Relaxed crystal structures

TlBa2TaO6 (Fm-3m), relaxed in r2SCAN:
{"group": "Fm-3m", "cell": {"a": 8.431}, "sites": [["Tl", "4a", 0, 0, 0], ["Ba", "8c", 0.25, 0.25, 0.25], ["Ta", "4b", 0.5, 0.5, 0.5], ["O", "24e", 0.2649, 0, 0]]}

TlBa2NbO6 (Fm-3m), relaxed in r2SCAN:
{"group": "Fm-3m", "cell": {"a": 8.433}, "sites": [["Tl", "4a", 0, 0, 0], ["Ba", "8c", 0.25, 0.25, 0.25], ["Nb", "4b", 0.5, 0.5, 0.5], ["O", "24e", 0.2648, 0, 0]]}

Sr2GaTaO6 (Fm-3m), relaxed in r2SCAN:
{"group": "Fm-3m", "cell": {"a": 7.892}, "sites": [["Ga", "4a", 0, 0, 0], ["Sr", "8c", 0.25, 0.25, 0.25], ["Ta", "4b", 0.5, 0.5, 0.5], ["O", "24e", 0.2498, 0, 0]]}

Ba2GaTaO6 (Fm-3m), relaxed in r2SCAN:
{"group": "Fm-3m", "cell": {"a": 8.062}, "sites": [["Ga", "4a", 0, 0, 0], ["Ba", "8c", 0.25, 0.25, 0.25], ["Ta", "4b", 0.5, 0.5, 0.5], ["O", "24e", 0.2519, 0, 0]]}

Mg2GaTaO6 (R3), relaxed in r2SCAN:
{"group": "R3", "cell": {"a": 5.108, "c": 13.977}, "sites": [["Mg", "3a", 0, 0, 0.356], ["Mg", "3a", 0, 0, 0.6467], ["Ga", "3a", 0, 0, 0.1426], ["Ta", "3a", 0, 0, 0.8544], ["O", "9b", 0.3133, 0.0161, 0.2488], ["O", "9b", 0.692, 0.9863, 0.7544]]}

TlMg2TaO6 (R3), relaxed in r2SCAN:
{"group": "R3", "cell": {"a": 5.333, "c": 14.066}, "sites": [["Mg", "3a", 0, 0, 0.36], ["Mg", "3a", 0, 0, 0.6584], ["Tl", "3a", 0, 0, 0.1263], ["Ta", "3a", 0, 0, 0.8719], ["O", "9b", 0.3377, 0.0322, 0.2689], ["O", "9b", 0.74, 0.0419, 0.7669]]}

TlRa2TaO6 (Fm-3m), relaxed in r2SCAN:
{"group": "Fm-3m", "cell": {"a": 8.517}, "sites": [["Tl", "4a", 0, 0, 0], ["Ra", "8c", 0.25, 0.25, 0.25], ["Ta", "4b", 0.5, 0.5, 0.5], ["O", "24e", 0.266, 0, 0]]}

TlSr2NbO6 (P21/c), relaxed in r2SCAN:
{"group": "P2_1/n", "cell": {"a": 5.784, "b": 5.892, "c": 8.213, "beta": 90.06}, "sites": [["Tl", "2c", 0, 0.5, 0], ["Nb", "2b", 0.5, 0, 0], ["Sr", "4e", 0.9905, 0.0424, 0.249], ["O", "4e", 0.0848, 0.4724, 0.2661], ["O", "4e", 0.6898, 0.2748, 0.048], ["O", "4e", 0.2237, 0.1928, 0.9585]]}

TlBa2VO6 (Fm-3m), relaxed in r2SCAN:
{"group": "Fm-3m", "cell": {"a": 8.236}, "sites": [["Tl", "4a", 0, 0, 0], ["Ba", "8c", 0.25, 0.25, 0.25], ["V", "4b", 0.5, 0.5, 0.5], ["O", "24e", 0.2712, 0, 0]]}
